Relaxed structures from a DFT study of interstitial C near the interface of SiO2 on 4H-SiC(11-20)

They can include metastable forms and reference structures, such as a clean host or a free molecule. Learned potentials proposed many of the starting structures, and made any amorphous part.

A periodic cell (C81H4O57Si106), relaxed in r2SCAN:
248
Lattice="10.6618 0 0 0 10.0772 0 0.455 0.5969 26.1351" pbc="T T T"
C 8.101 2.119 0.513
Si 2.801 0.157 0.609
C 2.819 2.081 0.575
C 6.413 9.524 0.603
Si 8.114 0.217 0.703
Si 4.567 5.192 0.716
C 4.549 7.08 0.672
C 10.045 7.227 0.739
Si 6.338 7.629 0.657
C 1.081 9.52 0.747
Si 1.014 2.638 0.754
Si 6.327 2.729 0.758
C 0.928 4.535 0.765
C 6.332 4.6 0.805
Si 9.915 5.358 0.774
Si 1.169 7.676 0.885
Si 5.441 0.158 2.15
Si 9.015 2.737 2.126
Si 0.119 0.18 2.213
C 5.456 2.046 2.248
C 0.114 2.064 2.249
Si 3.691 2.675 2.175
C 3.678 4.558 2.234
C 7.264 7.115 2.216
Si 9.04 7.779 2.228
C 3.668 9.624 2.187
C 9.007 9.666 2.219
C 9.021 4.628 2.259
Si 1.905 5.169 2.277
Si 7.243 5.231 2.298
Si 3.713 7.72 2.251
C 1.976 7.04 2.368
Si 2.792 0.177 3.738
Si 8.119 0.206 3.747
C 2.786 2.069 3.73
C 8.126 2.099 3.71
C 6.348 9.626 3.714
Si 1.004 2.69 3.783
Si 6.343 2.693 3.773
C 1.009 4.571 3.808
C 6.342 4.583 3.805
Si 4.57 5.209 3.775
Si 9.903 5.223 3.798
C 4.604 7.109 3.774
C 9.907 7.125 3.778
Si 1.027 7.729 3.817
Si 6.371 7.742 3.757
C 1.019 9.619 3.754
Si 0.123 0.18 5.297
Si 5.454 0.179 5.273
C 0.119 2.071 5.314
C 5.455 2.073 5.305
Si 3.675 2.695 5.283
Si 9.008 2.706 5.282
C 3.679 4.585 5.31
C 9.01 4.593 5.325
Si 1.905 5.215 5.329
Si 7.234 5.221 5.329
C 1.912 7.111 5.341
C 7.243 7.117 5.304
Si 3.69 7.736 5.304
Si 9.014 7.747 5.309
C 3.678 9.625 5.282
C 9.003 9.638 5.288
Si 2.786 0.181 6.826
Si 8.115 0.189 6.826
C 2.785 2.076 6.824
C 8.116 2.083 6.828
Si 6.339 2.702 6.846
Si 4.57 5.22 6.848
C 4.573 7.115 6.839
C 9.902 7.121 6.849
Si 6.347 7.743 6.836
C 1.008 9.63 6.839
C 6.338 9.631 6.821
Si 1.008 2.7 6.852
C 1.014 4.588 6.862
C 6.346 4.591 6.861
Si 9.901 5.225 6.857
Si 1.017 7.742 6.861
C 5.448 2.081 8.385
C 10.777 2.081 8.395
Si 3.67 2.701 8.367
Si 9.003 2.709 8.376
C 3.682 4.59 8.384
C 9.014 4.598 8.394
Si 1.907 5.221 8.394
Si 7.237 5.227 8.394
C 1.904 7.118 8.392
C 7.234 7.122 8.376
Si 3.68 7.74 8.372
Si 9.008 7.748 8.38
C 3.668 9.629 8.367
C 8.997 9.637 8.365
Si 5.444 10.263 8.366
Si 10.775 10.265 8.377
C 2.775 2.074 9.896
C 8.109 2.091 9.917
Si 1.002 2.703 9.941
Si 6.333 2.709 9.931
C 1.022 4.591 9.932
C 6.356 4.597 9.937
Si 4.577 5.221 9.922
Si 9.912 5.232 9.928
C 4.571 7.115 9.901
C 9.902 7.127 9.92
Si 1.014 7.748 9.923
Si 6.343 7.749 9.907
C 0.992 9.637 9.918
C 6.324 9.64 9.908
Si 2.771 10.258 9.907
Si 8.102 10.271 9.896
Si 3.657 2.696 11.43
C 1.9 7.113 11.45
C 7.248 7.129 11.442
Si 3.675 7.728 11.433
Si 9.015 7.764 11.447
C 3.649 9.618 11.443
C 8.973 9.652 11.431
Si 5.407 10.274 11.444
C 5.433 2.091 11.473
C 10.759 2.091 11.504
Si 8.997 2.728 11.454
C 3.7 4.578 11.458
C 9.04 4.615 11.476
Si 1.927 5.221 11.462
Si 7.259 5.231 11.471
Si 10.757 10.269 11.461
C 2.726 2.041 12.91
C 4.598 7.054 12.918
Si 6.317 7.766 12.941
Si 8.025 10.313 12.929
C 8.073 2.119 12.982
Si 6.319 2.719 13.034
C 1.081 4.619 13.022
C 6.414 4.603 13.04
Si 4.627 5.18 12.997
Si 9.956 5.258 13.01
C 9.908 7.15 13.025
Si 1.048 7.739 13.007
C 0.971 9.613 12.992
C 6.256 9.659 12.979
Si 2.733 10.231 12.986
Si 1.011 2.727 13.052
Si 3.576 2.595 14.428
Si 3.788 7.683 14.448
Si 8.866 7.885 14.398
C 8.921 9.687 14.378
Si 8.977 2.758 14.459
Si 2.069 5.24 14.538
Si 7.329 5.338 14.543
C 2.016 7.113 14.512
C 7.195 7.199 14.49
C 3.624 9.508 14.5
Si 10.672 10.224 14.482
C 5.357 2.035 14.556
C 10.706 2.025 14.566
C 3.791 4.488 14.552
C 9.116 4.662 14.586
Si 5.377 10.216 14.586
H 8.433 10.025 15.299
H 2.882 2.104 15.634
O 1.233 4.663 15.808
O 4.723 7.25 15.756
O 2.912 9.358 15.766
O 6.145 9.477 15.844
O 5.501 2.696 15.861
O 6.456 5.028 15.888
O 9.401 7.471 15.95
O 0.486 9.501 15.853
O 0.331 2.266 16.008
O 8.439 2.321 15.967
Si 5.012 4.284 15.986
Si 6.242 7.835 15.995
Si 1.529 8.225 16.019
Si 10.337 5.065 16.051
C 10.567 6.976 16.192
Si 9.697 2.613 16.976
O 9.794 4.218 17.327
O 4.377 4.591 17.428
O 6.906 7.51 17.449
O 1.994 7.695 17.48
O 9.613 1.836 18.352
Si 7.196 8.107 18.945
Si 4.584 4.224 18.982
O 8.673 8.803 18.983
Si 1.855 7.795 19.061
O 5.931 9.081 19.236
O 4.066 2.734 19.25
O 6.155 4.281 19.35
O 0.694 8.89 19.404
O 3.409 7.956 19.487
O 3.74 10.377 19.712
Si 9.313 2.015 19.934
O 3.762 5.217 19.928
O 1.441 6.446 19.873
Si 4.503 9.013 19.993
Si 9.883 9.148 20.036
O 1.747 1.989 20.23
O 7.771 2.388 20.183
O 7.214 7.041 20.156
Si 3.336 1.727 20.252
O 9.701 0.589 20.545
Si 6.906 3.663 20.649
O 10.188 3.151 20.671
Si 2.502 5.665 20.827
Si 1.001 2.955 21.292
O 7.792 4.827 21.317
O 1.736 4.383 21.432
O 9.75 8.318 21.405
O 4.742 8.648 21.548
Si 7.207 6.302 21.598
O 3.725 1.823 21.816
O 5.83 3.252 21.759
O 3.077 6.577 22.045
O 5.692 6.282 22.181
Si 4.472 7.318 22.433
Si 5.021 2.219 22.675
O 0.995 2.275 22.774
O 8.119 6.965 22.758
Si 8.996 8.318 22.828
O 5.918 0.927 22.974
O 8.003 9.557 23.119
Si 7.207 0.649 23.909
O 8.094 2.014 23.919
O 4.561 2.906 24.049
O 10.044 3.774 24.038
O 4.454 7.816 23.964
O 10.138 8.261 23.978
Si 0.858 3.12 24.147
O 2.229 4.001 24.322
O 7.591 4.554 24.428
Si 8.648 3.299 24.736
Si 3.64 3.666 25.118
Si 3.967 8.337 25.396
Si 10.301 8.978 25.407
O 6.478 10.465 25.365
O 4.309 5.098 25.532
Si 7.763 5.794 25.494
O 7.442 7.419 25.461
O 0.967 9.953 25.52
O 3.873 9.979 25.475
O 9.147 10.112 25.519
O 0.756 2.448 25.624
H 6.014 2.879 25.733
O 9.373 5.656 25.671
O 2.471 7.741 25.706
H 1.909 5.53 26.03

A periodic cell (C81H4O57Si106), relaxed in r2SCAN:
248
Lattice="10.6618 0 0 0 10.0772 0 0.455 0.5969 26.1351" pbc="T T T"
C 8.089 2.127 0.522
Si 2.794 0.169 0.62
C 2.813 2.092 0.576
C 6.404 9.533 0.623
Si 8.104 0.225 0.72
Si 4.558 5.204 0.722
C 4.538 7.092 0.662
Si 6.329 7.637 0.664
Si 1.006 2.643 0.755
Si 6.315 2.737 0.767
C 0.918 4.541 0.773
C 6.322 4.609 0.814
Si 9.906 5.365 0.783
C 10.041 7.234 0.751
C 1.078 9.527 0.761
Si 1.167 7.681 0.891
Si 9.006 2.739 2.133
Si 0.113 0.181 2.225
Si 5.433 0.16 2.165
Si 3.682 2.678 2.181
C 3.669 4.562 2.239
C 7.255 7.117 2.222
Si 9.032 7.781 2.238
C 3.66 9.627 2.197
C 9.001 9.668 2.231
C 5.446 2.047 2.254
C 0.105 2.065 2.251
C 9.012 4.63 2.265
Si 1.896 5.17 2.285
Si 7.234 5.233 2.306
Si 3.705 7.723 2.253
C 1.969 7.041 2.374
Si 2.785 0.173 3.749
C 2.777 2.066 3.736
C 8.117 2.095 3.715
C 6.34 9.622 3.726
Si 8.111 0.202 3.758
Si 0.996 2.686 3.787
Si 6.334 2.689 3.78
C 1 4.568 3.813
C 6.332 4.578 3.81
Si 4.561 5.206 3.783
Si 9.893 5.219 3.803
C 4.594 7.106 3.78
C 9.899 7.12 3.784
Si 1.019 7.725 3.826
Si 6.362 7.738 3.766
C 1.012 9.615 3.765
Si 0.116 0.171 5.307
Si 5.446 0.17 5.286
C 0.111 2.062 5.317
C 5.445 2.063 5.311
Si 3.667 2.686 5.291
Si 8.999 2.696 5.286
C 3.669 4.577 5.317
C 9 4.583 5.325
Si 1.895 5.206 5.336
Si 7.223 5.211 5.333
C 7.233 7.108 5.311
Si 3.68 7.727 5.317
Si 9.004 7.737 5.314
C 3.67 9.616 5.296
C 8.995 9.628 5.298
C 1.903 7.102 5.352
Si 2.779 0.166 6.842
Si 8.107 0.173 6.837
C 2.777 2.061 6.832
C 8.106 2.066 6.829
C 9.891 7.106 6.848
Si 6.335 7.727 6.846
C 1.001 9.615 6.849
C 6.331 9.616 6.832
Si 0.999 2.687 6.855
Si 6.329 2.686 6.851
C 1.004 4.576 6.866
C 6.333 4.575 6.862
Si 4.559 5.205 6.858
Si 9.89 5.21 6.855
C 4.561 7.101 6.857
Si 1.006 7.727 6.875
C 5.438 2.058 8.389
C 10.77 2.064 8.394
Si 3.662 2.681 8.377
Si 8.992 2.687 8.376
C 3.669 4.57 8.393
C 8.999 4.574 8.383
Si 1.896 5.206 8.401
Si 7.222 5.204 8.394
C 1.893 7.101 8.412
C 7.218 7.1 8.384
Si 3.666 7.72 8.399
Si 8.998 7.727 8.378
C 3.663 9.608 8.386
C 8.993 9.616 8.375
Si 5.437 10.242 8.378
Si 10.772 10.246 8.387
C 2.772 2.05 9.91
C 8.095 2.057 9.911
Si 0.999 2.691 9.934
Si 6.321 2.679 9.934
C 1.014 4.581 9.936
C 6.334 4.566 9.929
Si 4.558 5.196 9.936
Si 9.896 5.203 9.91
C 4.54 7.089 9.942
C 9.893 7.098 9.904
Si 1.006 7.725 9.949
Si 6.314 7.719 9.916
C 0.995 9.615 9.93
C 6.318 9.609 9.918
Si 2.776 10.23 9.934
Si 8.095 10.242 9.909
Si 3.652 2.664 11.447
Si 8.982 2.682 11.444
C 9.009 4.563 11.433
C 7.222 7.089 11.425
Si 8.973 7.723 11.408
C 8.983 9.613 11.438
Si 10.754 10.272 11.45
C 5.43 2.054 11.485
C 10.749 2.076 11.473
C 3.678 4.557 11.475
Si 1.909 5.213 11.481
Si 7.234 5.194 11.454
C 1.874 7.113 11.531
Si 3.673 7.695 11.515
C 3.666 9.58 11.482
Si 5.431 10.235 11.469
C 2.725 1.988 12.924
Si 9.92 5.208 12.941
C 9.821 7.08 12.917
C 8.081 2.034 12.984
Si 0.999 2.693 13.015
Si 6.332 2.67 13.036
C 1.049 4.567 13
C 6.383 4.557 13.017
Si 4.599 5.129 13.026
C 4.653 7.02 12.999
Si 6.387 7.721 12.972
Si 0.834 7.807 12.976
C 6.315 9.606 12.992
C 0.951 9.677 13.003
Si 2.761 10.179 13.022
Si 8.091 10.212 12.987
Si 3.603 2.492 14.44
Si 8.95 2.755 14.428
C 10.684 2.109 14.533
C 9.031 4.62 14.465
Si 2.061 5.086 14.514
Si 7.29 5.297 14.5
C 7.288 7.158 14.518
Si 9.041 7.68 14.503
C 9.017 9.54 14.474
Si 10.666 10.323 14.524
C 5.399 1.981 14.569
C 3.78 4.347 14.578
Si 4.047 7.626 14.643
C 3.759 9.476 14.557
Si 5.499 10.192 14.596
C 2.458 6.832 14.66
C 1.448 7.727 14.692
H 8.502 9.899 15.372
H 2.905 1.997 15.64
O 6.445 4.949 15.85
O 0.997 5.034 15.756
O 9.728 6.914 15.828
O 6.32 9.504 15.849
O 0.334 2.531 15.921
O 5.511 2.61 15.893
Si 10.058 5.306 15.881
O 3.152 9.598 15.909
O 8.457 2.346 15.958
Si 5.016 4.195 15.991
O 4.954 7.298 15.965
Si 6.476 7.869 16.045
O 0.553 9.991 16.037
Si 1.691 8.861 16.098
Si 9.7 2.824 16.921
O 9.632 4.445 17.203
O 4.371 4.566 17.409
O 1.577 7.92 17.399
O 7.183 7.55 17.465
O 9.715 2.074 18.323
Si 4.569 4.322 18.983
Si 1.754 7.931 18.999
Si 7.279 8.18 18.965
O 8.691 8.979 19.052
O 5.922 9.058 19.132
O 3.349 8.098 19.223
O 4.019 2.872 19.342
O 6.132 4.386 19.364
O 0.72 9.066 19.523
O 3.804 10.487 19.622
O 3.762 5.408 19.835
O 1.415 6.56 19.807
Si 9.345 2.185 19.893
Si 4.475 9.063 19.852
O 7.789 2.51 20.111
Si 9.893 9.32 20.102
O 1.731 2.014 20.238
O 7.29 7.131 20.185
Si 3.324 1.774 20.262
O 9.717 0.773 20.55
Si 6.885 3.729 20.64
O 10.208 3.31 20.664
Si 2.487 5.773 20.75
Si 1.014 3.04 21.268
O 7.755 4.878 21.349
O 1.796 4.45 21.351
O 4.66 8.688 21.413
O 9.745 8.469 21.452
Si 7.212 6.369 21.61
O 5.819 3.245 21.731
O 3.709 1.802 21.828
O 3.044 6.669 21.987
O 5.683 6.387 22.158
Si 4.439 7.405 22.375
Si 5.006 2.232 22.671
O 1.002 2.367 22.751
O 8.144 6.996 22.77
Si 8.989 8.366 22.863
O 5.896 0.942 22.996
O 7.969 9.572 23.167
Si 7.182 0.676 23.937
O 8.078 2.034 23.932
O 4.414 7.91 23.907
O 4.549 2.944 24.035
O 10.136 8.28 24.002
Si 0.85 3.163 24.148
O 10.029 3.797 24.051
O 2.221 4.043 24.332
O 7.578 4.569 24.438
Si 8.635 3.315 24.749
Si 3.632 3.687 25.119
Si 3.955 8.361 25.379
Si 10.296 8.993 25.43
O 6.462 10.495 25.394
O 4.303 5.117 25.534
Si 7.753 5.806 25.504
O 7.432 7.431 25.467
O 0.961 9.967 25.537
O 3.862 10.001 25.481
O 9.14 10.126 25.537
O 0.757 2.464 25.614
H 6.001 2.896 25.739
O 9.362 5.669 25.681
O 2.466 7.754 25.704
H 1.899 5.539 26.039

A periodic cell (C81H4O57Si106, charge +1, net moment 1 μB), relaxed in r2SCAN:
248
Lattice="10.6618 0 0 0 10.0772 0 0.455 0.5969 26.1351" pbc="T T T"
C 8.103 2.12 0.513
Si 2.804 0.161 0.608
C 2.824 2.083 0.575
C 6.417 9.527 0.605
Si 8.118 0.219 0.701
Si 4.57 5.195 0.71
C 4.551 7.083 0.656
C 10.048 7.227 0.737
Si 6.342 7.631 0.653
C 1.085 9.519 0.745
Si 1.019 2.639 0.754
Si 6.33 2.731 0.758
C 0.932 4.535 0.766
C 6.335 4.603 0.806
Si 9.92 5.358 0.773
Si 1.172 7.675 0.881
Si 5.447 0.158 2.15
Si 9.021 2.737 2.123
Si 0.125 0.179 2.211
C 5.462 2.045 2.25
Si 3.697 2.675 2.173
C 3.684 4.558 2.232
C 7.269 7.115 2.214
Si 3.718 7.719 2.242
Si 9.045 7.778 2.225
C 3.674 9.623 2.186
C 9.013 9.665 2.219
C 0.12 2.062 2.251
C 9.027 4.627 2.26
Si 1.911 5.169 2.276
Si 7.249 5.231 2.296
C 1.982 7.039 2.366
Si 2.801 0.174 3.735
Si 8.128 0.203 3.745
C 2.795 2.066 3.732
C 8.135 2.096 3.712
C 6.358 9.623 3.716
Si 1.014 2.687 3.781
Si 6.353 2.69 3.771
C 1.018 4.569 3.81
C 6.35 4.58 3.806
Si 4.579 5.206 3.771
Si 9.911 5.22 3.795
C 4.612 7.106 3.77
C 9.915 7.122 3.778
Si 1.036 7.726 3.813
Si 6.379 7.739 3.754
C 1.028 9.616 3.755
Si 0.135 0.176 5.295
Si 5.466 0.175 5.271
C 0.131 2.066 5.318
C 5.466 2.067 5.309
Si 3.687 2.69 5.28
Si 9.019 2.701 5.279
C 3.69 4.58 5.312
C 9.021 4.588 5.326
Si 1.915 5.21 5.327
Si 7.245 5.216 5.325
C 1.924 7.106 5.343
C 7.255 7.112 5.305
Si 3.701 7.731 5.298
Si 9.025 7.742 5.305
C 3.691 9.62 5.284
C 9.015 9.632 5.291
Si 2.801 0.175 6.822
Si 8.13 0.181 6.825
C 2.799 2.07 6.828
C 8.129 2.075 6.831
Si 1.021 2.694 6.85
Si 6.352 2.695 6.843
Si 4.582 5.213 6.844
C 4.587 7.108 6.839
Si 6.361 7.736 6.832
C 1.024 9.623 6.842
C 6.354 9.624 6.825
C 1.026 4.582 6.868
C 6.357 4.584 6.863
Si 9.914 5.217 6.852
C 9.917 7.113 6.851
Si 1.032 7.735 6.858
C 5.463 2.072 8.389
C 10.792 2.073 8.401
Si 3.685 2.693 8.364
Si 9.017 2.698 8.371
C 3.694 4.582 8.389
C 9.025 4.587 8.394
Si 1.919 5.214 8.396
Si 7.249 5.216 8.389
C 1.922 7.11 8.398
C 7.253 7.111 8.38
Si 3.698 7.732 8.366
Si 9.027 7.739 8.375
C 3.688 9.62 8.37
C 9.018 9.626 8.371
Si 5.463 10.254 8.362
Si 10.795 10.257 8.375
C 2.791 2.066 9.901
C 8.124 2.075 9.919
Si 1.018 2.697 9.939
Si 6.347 2.696 9.927
C 1.034 4.584 9.947
C 6.365 4.585 9.938
Si 4.587 5.211 9.92
Si 9.922 5.216 9.92
C 4.594 7.105 9.901
C 9.928 7.111 9.923
Si 1.039 7.739 9.924
Si 6.366 7.737 9.904
C 1.017 9.629 9.924
C 6.349 9.626 9.912
Si 2.795 10.251 9.902
Si 8.126 10.257 9.897
Si 3.67 2.688 11.428
Si 9.008 2.704 11.448
C 7.282 7.113 11.45
Si 3.709 7.722 11.422
Si 9.047 7.746 11.438
C 3.681 9.611 11.448
C 9.011 9.63 11.442
Si 5.442 10.261 11.44
C 5.446 2.075 11.478
C 10.776 2.089 11.511
C 3.701 4.57 11.467
C 9.04 4.591 11.469
Si 1.935 5.216 11.476
Si 7.26 5.215 11.464
C 1.933 7.109 11.466
Si 10.789 10.267 11.456
C 2.74 2.044 12.916
C 4.651 7.044 12.909
Si 6.378 7.752 12.947
Si 8.07 10.26 12.942
C 8.078 2.066 12.977
Si 6.323 2.701 13.029
C 6.387 4.584 13.032
Si 4.601 5.166 13.007
Si 9.955 5.225 12.984
C 9.961 7.114 13.018
Si 1.09 7.751 13.012
C 1.006 9.621 12.996
C 6.307 9.638 12.982
Si 2.773 10.243 12.975
Si 1.025 2.729 13.056
C 1.085 4.631 13.067
Si 3.57 2.605 14.441
Si 8.966 2.687 14.441
Si 3.86 7.693 14.403
Si 8.965 7.805 14.41
C 8.976 9.622 14.432
C 9.037 4.585 14.511
Si 7.276 5.295 14.521
C 7.261 7.167 14.538
C 3.726 9.537 14.468
Si 10.711 10.218 14.482
C 10.722 2.025 14.573
C 5.359 2.055 14.562
C 3.734 4.509 14.597
Si 2.015 5.331 14.603
C 2.072 7.215 14.554
Si 5.452 10.241 14.571
H 8.475 9.973 15.34
H 2.875 2.101 15.641
O 4.751 7.288 15.749
O 0.546 9.443 15.835
O 3.065 9.533 15.796
O 6.201 9.495 15.833
O 8.441 2.235 15.948
O 5.494 2.707 15.871
O 0.996 5.026 15.86
O 6.431 5.028 15.889
O 0.328 2.381 15.998
Si 4.984 4.288 16.012
Si 10.054 5.041 15.979
Si 6.273 7.856 16.014
Si 1.822 8.446 15.976
C 9.631 6.965 16.157
Si 9.66 2.603 16.98
O 9.644 7.482 17.21
O 9.613 4.222 17.294
O 4.333 4.608 17.436
O 1.697 7.655 17.36
O 6.912 7.543 17.47
O 9.64 1.85 18.364
Si 4.534 4.256 19.001
Si 1.699 7.806 18.978
Si 7.106 8.184 18.977
O 8.515 8.987 19.072
O 5.783 9.098 19.158
O 4.058 2.753 19.262
O 3.276 8.005 19.277
O 0.569 8.917 19.345
O 6.101 4.347 19.358
O 3.588 10.403 19.655
O 1.35 6.466 19.821
Si 9.29 2.064 19.945
O 3.672 5.251 19.905
Si 4.35 9.031 19.9
O 7.742 2.448 20.12
Si 9.8 9.219 20.063
Si 3.284 1.759 20.249
O 1.709 2.084 20.217
O 7.152 7.109 20.169
O 9.698 0.659 20.593
Si 6.867 3.7 20.637
O 10.141 3.216 20.677
Si 2.413 5.71 20.804
Si 0.952 3.011 21.303
O 7.738 4.872 21.309
O 9.71 8.348 21.405
O 4.593 8.656 21.447
O 1.659 4.45 21.451
Si 7.148 6.343 21.601
O 5.806 3.246 21.74
O 3.707 1.804 21.802
O 2.99 6.634 22.005
O 5.622 6.328 22.153
Si 4.392 7.357 22.394
Si 5 2.212 22.665
O 0.98 2.3 22.766
O 8.07 6.989 22.758
Si 8.968 8.329 22.839
O 5.899 0.924 22.971
O 7.986 9.572 23.127
Si 7.189 0.663 23.914
O 8.076 2.026 23.917
O 4.41 7.867 23.919
O 4.549 2.907 24.036
O 10.039 3.779 24.042
O 10.121 8.259 23.976
Si 0.853 3.129 24.151
O 2.227 4.007 24.324
O 7.588 4.563 24.427
Si 8.642 3.305 24.736
Si 3.64 3.669 25.115
Si 3.961 8.348 25.381
Si 10.301 8.978 25.404
O 6.473 10.475 25.373
O 4.313 5.1 25.526
Si 7.766 5.798 25.495
O 7.448 7.423 25.459
O 0.97 9.952 25.518
O 3.872 9.988 25.471
O 9.15 10.117 25.518
O 0.758 2.45 25.625
H 6.013 2.884 25.733
O 9.376 5.655 25.673
O 2.473 7.741 25.703
H 1.914 5.531 26.032

A periodic cell (C81H4O57Si106, charge +2), relaxed in r2SCAN:
248
Lattice="10.6618 0 0 0 10.0772 0 0.455 0.5969 26.1351" pbc="T T T"
C 8.1 2.11 0.516
Si 2.806 0.152 0.609
C 2.828 2.074 0.568
C 6.414 9.518 0.621
Si 8.114 0.21 0.711
Si 1.02 2.626 0.749
Si 4.57 5.188 0.717
C 4.553 7.075 0.674
C 10.051 7.216 0.745
Si 6.341 7.622 0.659
Si 6.327 2.721 0.758
C 0.93 4.523 0.764
C 6.333 4.592 0.807
Si 9.919 5.347 0.77
C 1.089 9.509 0.752
Si 1.176 7.664 0.882
Si 9.019 2.724 2.119
Si 5.445 0.144 2.157
Si 0.124 0.166 2.212
C 0.118 2.049 2.248
Si 3.697 2.662 2.169
C 3.681 4.544 2.236
C 7.269 7.102 2.22
Si 3.717 7.708 2.249
Si 9.044 7.765 2.227
C 3.672 9.611 2.193
C 9.013 9.652 2.226
C 5.459 2.031 2.251
C 9.024 4.613 2.257
Si 1.909 5.154 2.271
Si 7.247 5.218 2.294
C 1.982 7.024 2.369
Si 2.796 0.159 3.735
Si 8.124 0.187 3.746
C 2.79 2.05 3.731
C 8.131 2.079 3.711
C 6.354 9.607 3.724
Si 1.01 2.671 3.773
Si 6.349 2.674 3.767
C 1.012 4.551 3.806
C 6.345 4.563 3.805
Si 4.575 5.19 3.769
Si 9.907 5.204 3.788
C 4.609 7.09 3.778
C 9.912 7.105 3.781
Si 1.031 7.71 3.809
Si 6.376 7.723 3.754
C 1.025 9.599 3.758
Si 0.128 0.157 5.289
Si 5.46 0.156 5.271
C 0.124 2.046 5.312
C 5.459 2.048 5.307
Si 3.682 2.671 5.273
Si 9.013 2.682 5.271
C 3.683 4.561 5.311
C 9.014 4.568 5.321
Si 1.91 5.19 5.316
Si 7.239 5.197 5.318
C 1.919 7.085 5.341
C 7.249 7.093 5.308
Si 3.695 7.713 5.298
Si 9.018 7.723 5.3
C 3.685 9.601 5.29
C 9.01 9.613 5.295
Si 8.122 0.16 6.821
C 2.791 2.047 6.826
C 8.121 2.052 6.827
Si 1.014 2.671 6.834
Si 6.345 2.673 6.834
Si 4.575 5.191 6.836
Si 9.905 5.194 6.838
C 4.58 7.086 6.845
C 9.908 7.091 6.848
Si 1.021 7.714 6.843
Si 6.353 7.715 6.828
C 1.017 9.6 6.844
C 6.347 9.602 6.83
Si 2.794 10.231 6.821
C 1.017 4.558 6.857
C 6.348 4.561 6.859
C 5.453 2.047 8.387
C 10.781 2.046 8.387
Si 3.678 2.669 8.353
Si 9.005 2.672 8.36
C 3.684 4.558 8.386
C 9.013 4.56 8.381
Si 1.91 5.184 8.373
Si 7.238 5.191 8.376
C 1.916 7.08 8.387
C 7.24 7.087 8.381
Si 3.691 7.71 8.364
Si 9.012 7.714 8.361
C 3.681 9.596 8.38
C 9.009 9.601 8.377
Si 5.457 10.231 8.361
Si 10.784 10.233 8.364
C 2.784 2.041 9.9
C 8.11 2.045 9.914
Si 1.007 2.664 9.91
Si 6.337 2.67 9.915
C 1.018 4.553 9.923
C 6.351 4.558 9.929
Si 4.579 5.185 9.907
Si 9.903 5.184 9.896
C 4.581 7.08 9.916
C 9.908 7.082 9.912
Si 1.012 7.714 9.875
Si 6.354 7.713 9.899
C 1.013 9.597 9.927
C 6.34 9.6 9.92
Si 2.791 10.227 9.904
Si 8.115 10.231 9.898
Si 3.668 2.66 11.418
Si 8.987 2.665 11.439
C 9.019 4.554 11.441
Si 1.92 5.164 11.435
Si 7.242 5.183 11.448
C 1.925 7.073 11.432
Si 3.701 7.707 11.426
Si 9.014 7.715 11.42
Si 5.454 10.239 11.448
Si 10.768 10.238 11.439
C 10.756 2.036 11.471
C 5.441 2.052 11.48
C 3.692 4.553 11.463
C 7.252 7.081 11.452
C 3.681 9.584 11.474
C 9.003 9.596 11.454
Si 0.939 7.774 12.799
C 2.731 2.006 12.909
Si 9.92 5.181 12.947
C 8.08 2.034 12.994
Si 0.991 2.655 12.988
Si 6.33 2.68 13.022
C 1.04 4.52 12.978
C 6.371 4.569 13.023
Si 4.59 5.138 13.004
C 4.609 7.047 12.964
C 9.928 7.075 12.988
Si 6.401 7.734 12.971
C 1.002 9.599 13.039
C 6.328 9.615 12.993
Si 2.776 10.223 12.986
Si 8.107 10.214 12.989
C 2.071 6.829 14.298
Si 3.585 2.537 14.428
Si 8.956 2.738 14.441
C 10.698 2.077 14.527
C 9.023 4.615 14.481
Si 1.974 4.974 14.504
Si 7.272 5.295 14.508
C 7.27 7.16 14.532
Si 9.035 7.688 14.538
Si 4.009 7.768 14.5
C 9.024 9.539 14.494
C 3.747 9.592 14.55
Si 10.685 10.285 14.52
C 5.377 2.025 14.568
C 3.743 4.429 14.573
Si 5.527 10.234 14.578
C 1.999 7.75 15.124
H 8.516 9.912 15.392
H 2.862 2.119 15.636
O 0.987 5.065 15.775
O 9.767 6.928 15.838
O 4.789 7.315 15.847
O 6.251 9.482 15.843
O 0.358 2.508 15.911
O 5.5 2.666 15.877
O 6.398 5.015 15.859
Si 10.026 5.304 15.908
O 3.265 9.868 15.938
O 8.479 2.326 15.97
Si 4.984 4.239 16.02
Si 6.372 7.844 16.045
O 0.612 9.91 16.01
Si 1.908 9.078 16.379
Si 9.725 2.795 16.94
O 9.64 4.42 17.213
O 4.309 4.591 17.417
O 7.023 7.526 17.479
O 1.741 8.082 17.586
O 9.787 2.034 18.324
Si 4.519 4.288 18.998
Si 7.232 8.164 18.989
O 8.685 8.902 19.008
Si 1.781 7.963 19.219
O 5.91 9.092 19.183
O 4.058 2.785 19.27
O 6.08 4.427 19.353
O 3.38 8.03 19.439
O 0.7 9.092 19.619
O 3.73 10.431 19.686
Si 9.323 2.165 19.884
O 3.643 5.296 19.862
O 1.37 6.566 19.909
O 7.77 2.549 19.966
Si 4.499 9.065 19.979
Si 9.826 9.287 20.126
O 1.733 2.063 20.227
O 7.245 7.119 20.2
Si 3.318 1.774 20.269
O 9.599 0.738 20.544
Si 6.88 3.735 20.59
O 10.177 3.262 20.689
Si 2.442 5.738 20.838
Si 0.985 3.017 21.307
O 7.771 4.863 21.301
O 1.706 4.455 21.451
O 9.672 8.422 21.453
O 4.735 8.686 21.522
Si 7.203 6.332 21.621
O 5.849 3.212 21.689
O 3.712 1.845 21.825
O 3.057 6.654 22.024
O 5.67 6.312 22.154
Si 4.466 7.361 22.426
Si 5.025 2.241 22.666
O 0.993 2.3 22.763
O 8.116 6.955 22.793
Si 8.954 8.331 22.889
O 5.888 0.936 22.995
O 7.939 9.54 23.18
Si 7.171 0.662 23.94
O 8.079 2.011 23.924
O 4.586 2.973 24.019
O 10.039 3.767 24.043
O 4.462 7.845 23.954
O 10.129 8.258 23.996
Si 0.855 3.121 24.153
O 2.228 4 24.325
O 7.586 4.549 24.429
Si 8.642 3.294 24.738
Si 3.645 3.676 25.111
Si 3.971 8.337 25.398
Si 10.304 8.975 25.422
O 6.461 10.488 25.401
O 4.3 5.11 25.536
Si 7.764 5.788 25.494
O 7.445 7.414 25.466
O 0.974 9.944 25.527
O 3.875 9.976 25.477
O 9.151 10.109 25.532
O 0.759 2.436 25.623
H 6.007 2.878 25.735
O 9.373 5.648 25.672
O 2.479 7.731 25.705
H 1.911 5.521 26.03
